Relaxed crystal structures

K2Be2O3 (P21/c), relaxed in r2SCAN:
{"group": "P2_1/c", "cell": {"a": 4.92, "b": 8.022, "c": 6.264, "beta": 115.72}, "sites": [["K", "4e", 0.2176, 0.149, 0.4272], ["Be", "4e", 0.3041, 0.5113, 0.5048], ["O", "2a", 0, 0, 0], ["O", "4e", 0.3913, 0.5566, 0.2991]]}

KSiBO4 (P63), relaxed in r2SCAN:
{"group": "P6_3", "cell": {"a": 4.811, "c": 8.138}, "sites": [["K", "2a", 0, 0, 0.25], ["B", "2b", "1/3", "2/3", 0.0716], ["Si", "2b", "1/3", "2/3", 0.4517], ["O", "6c", 0.5888, 0.9817, 0.0141], ["O", "2b", "1/3", "2/3", 0.2534]]}

KSi2BO6 (P1), relaxed in r2SCAN:
{"group": "P1", "cell": {"a": 8.1, "b": 4.82, "c": 7.084, "alpha": 90.14, "beta": 113.07, "gamma": 89.62}, "sites": [["K", "1a", 0.36, 0.365, 0.31], ["K", "1a", 0.6529, 0.876, 0.6782], ["B", "1a", 0.1139, 0.8734, 0.0809], ["B", "1a", 0.6183, 0.3675, 0.0593], ["Si", "1a", 0.9108, 0.3754, 0.927], ["Si", "1a", 0.3956, 0.8647, 0.9369], ["Si", "1a", 0.1126, 0.849, 0.4895], ["Si", "1a", 0.8795, 0.3514, 0.4728], ["O", "1a", 0.2611, 0.7567, 0.0371], ["O", "1a", 0.749, 0.2612, 0.9819], ["O", "1a", 0.0733, 0.156, -0.0015], ["O", "1a", 0.9593, 0.6904, 1.0024], ["O", "1a", 0.1826, 0.8914, 0.3091], ["O", "1a", 0.8244, 0.3885, 0.6707], ["O", "1a", 0.0586, 0.5264, 0.5003], ["O", "1a", 0.9352, 1.0274, 0.4688], ["O", "1a", 0.287, 0.9331, 0.6908], ["O", "1a", 0.7029, 0.4429, 0.2818], ["O", "1a", 0.5321, 0.6163, 0.9408], ["O", "1a", 0.4889, 0.1484, 0.0454]]}

KB3O5 (Cc), relaxed in r2SCAN:
{"group": "Cc", "cell": {"a": 10.836, "b": 7.766, "c": 7.361, "beta": 127.74}, "sites": [["K", "4a", 0.141, 0.4351, 0.288], ["B", "4a", -0.0207, 0.7889, -0.0745], ["B", "4a", 0.0167, 0.0392, 0.1629], ["B", "4a", 0.2424, 0.8862, 0.257], ["O", "4a", 0.9206, 0.9256, -0.008], ["O", "4a", 0.1465, 0.7585, 0.1098], ["O", "4a", 0.1772, 0.0332, 0.278], ["O", "4a", 0.9522, 0.1639, 0.21], ["O", "4a", 0.4003, 0.8741, 0.394]]}

KSiBO4 (P31c), relaxed in r2SCAN:
{"group": "P31c", "cell": {"a": 4.81, "c": 8.133}, "sites": [["K", "2a", 0, 0, 0.25], ["B", "2b", "1/3", "2/3", 0.0714], ["Si", "2b", "1/3", "2/3", 0.4516], ["O", "6c", 0.5892, 0.9817, 0.0139], ["O", "2b", "1/3", "2/3", 0.2532]]}

KSi2BO6 (R3), relaxed in r2SCAN:
{"group": "R3", "cell": {"a": 4.856, "c": 37.511}, "sites": [["K", "3a", "1/3", "2/3", 0.1075], ["K", "3a", "1/3", "2/3", 0.2177], ["Si", "3a", 0, 0, 0.962], ["Si", "3a", 0, 0, 0.0475], ["Si", "3a", "2/3", "1/3", 0.1551], ["Si", "3a", 0, 0, 0.2641], ["B", "3a", "2/3", "1/3", 0.072], ["B", "3a", 0, 0, 0.1809], ["O", "3a", 0, 0, 0.0038], ["O", "3a", "2/3", "1/3", 0.1127], ["O", "3a", 0, 0, 0.2217], ["O", "9b", 0.3503, 0.2589, 0.0609], ["O", "9b", 0.3163, 0.0696, 0.1698], ["O", "9b", 0.3361, 0.2853, 0.2786]]}

KSiBO4 (I-4), relaxed in r2SCAN:
{"group": "I-4", "cell": {"a": 4.956, "c": 7}, "sites": [["K", "2b", 0, 0, 0.5], ["Si", "2a", 0, 0, 0], ["B", "2c", 0, 0.5, 0.25], ["O", "8g", 0.0566, 0.2619, 0.1315]]}

KSiBO4 (C2), relaxed in r2SCAN:
{"group": "I2", "cell": {"a": 8.301, "b": 4.814, "c": 8.39, "beta": 90.77}, "sites": [["K", "4c", 0.0497, 0.5, 0.7552], ["B", "4c", 0.849, 0.0165, 0.9382], ["Si", "4c", 0.6735, 0.5139, 0.9262], ["O", "2a", 0, 0.1154, 0], ["O", "2b", 0.5, 0.6075, 0], ["O", "4c", 0.7165, 0.2065, -0.0069], ["O", "4c", 0.8084, 0.7322, 0.9909], ["O", "4c", 0.8523, 0.0218, 0.7621]]}

KSiBO4 (Cm), relaxed in r2SCAN:
{"group": "Im", "cell": {"a": 8.287, "b": 8.167, "c": 4.873, "beta": 90.77}, "sites": [["K", "2a", 0.05, 0, 0.5], ["K", "2a", 0.4561, 0, -0.0396], ["B", "4b", 0.8444, 0.169, -0.0117], ["Si", "4b", 0.6729, 0.1956, 0.482], ["O", "4b", 0.0137, 0.2048, 0.0673], ["O", "4b", 0.7358, 0.2571, 0.1853], ["O", "4b", 0.8142, 0.2346, 0.7071], ["O", "2a", 0.8077, 0, 0.0036], ["O", "2a", 0.6259, 0, 0.4785]]}
